Relaxed point defects in Ca5Al2Sb6 (Pbam)

Each is one defect in a periodic cell, named by the atoms that it adds and removes. Nearby atoms may have rearranged, and its site needn't be the most stable one. Unless it was free, the lattice is the bulk crystal's, which may come from another functional.

One Sb vacancy (Al12Ca30Sb35, net moment 1 μB), relaxed in r2SCAN+rVV10:
77
Lattice="-12.033 0 0 0 0 -13.3674 -12.033 -14.0178 -13.3674" pbc="T T T"
Sb -22.187 -12.74 -24.507
Sb -17.764 -12.622 -24.507
Ca -10.973 -10.584 -22.351
Ca -20.157 -13.848 -22.265
Ca -16.961 -10.483 -22.287
Sb -20.047 -9.487 -22.317
Sb -13.992 -11.546 -22.249
Sb -22.214 -12.669 -20.061
Al -20.116 -11.023 -20.065
Al -14.075 -9.966 -20.055
Sb -11.74 -8.39 -20.144
Sb -16.178 -8.321 -20.062
Sb -17.778 -12.596 -20.05
Ca -12.05 -14.012 -17.823
Ca -20.16 -13.811 -17.823
Sb -13.985 -11.497 -17.823
Ca -16.956 -10.466 -17.823
Ca -10.951 -10.522 -17.823
Sb -20.011 -9.497 -17.823
Ca -14.16 -7.163 -17.823
Ca -6.023 -7.001 -17.823
Ca -9.942 -6.807 -17.823
Sb -22.214 -12.669 -15.585
Sb -17.778 -12.596 -15.597
Al -20.116 -11.023 -15.582
Al -14.075 -9.966 -15.592
Sb -16.178 -8.321 -15.584
Sb -7.887 -5.671 -15.602
Sb -12.339 -5.598 -15.59
Al -10.004 -4.027 -15.601
Al -3.966 -2.975 -15.588
Sb -11.74 -8.39 -15.502
Ca -20.157 -13.848 -13.382
Sb -13.992 -11.546 -13.398
Ca -16.961 -10.483 -13.36
Ca -9.903 -6.716 -13.362
Sb -4.055 -4.501 -13.359
Ca -7.099 -3.523 -13.377
Sb -10.073 -2.512 -13.363
Ca -3.931 -0.198 -13.386
Ca -12.043 -0.037 -13.373
Ca -10.973 -10.584 -13.295
Sb -20.047 -9.487 -13.329
Ca -14.12 -7.173 -13.34
Ca -18.04 -7.001 -13.342
Ca -13.081 -3.544 -13.214
Al -20.09 -11.076 -11.139
Al -14.03 -10.058 -11.139
Sb -16.12 -8.364 -11.139
Sb -12.106 -5.912 -11.139
Sb -7.832 -5.619 -11.139
Al -10.053 -4.074 -11.139
Al -3.995 -2.953 -11.139
Sb -6.327 -1.393 -11.139
Sb -1.916 -1.271 -11.139
Ca -13.081 -3.544 -9.065
Ca -14.12 -7.173 -8.939
Ca -18.04 -7.001 -8.937
Ca -9.903 -6.716 -8.917
Sb -4.055 -4.501 -8.92
Ca -7.099 -3.523 -8.902
Sb -10.073 -2.512 -8.916
Ca -3.931 -0.198 -8.893
Ca -12.043 -0.037 -8.906
Sb -7.887 -5.671 -6.677
Sb -12.339 -5.598 -6.689
Al -10.004 -4.027 -6.678
Al -3.966 -2.975 -6.691
Sb -6.299 -1.382 -6.675
Sb -1.856 -1.36 -6.703
Sb -4.082 -4.496 -4.456
Ca -13.136 -3.468 -4.456
Ca -7.122 -3.519 -4.456
Sb -10.09 -2.488 -4.456
Ca -3.91 -0.189 -4.456
Sb -6.299 -1.382 -2.236
Sb -1.856 -1.36 -2.209
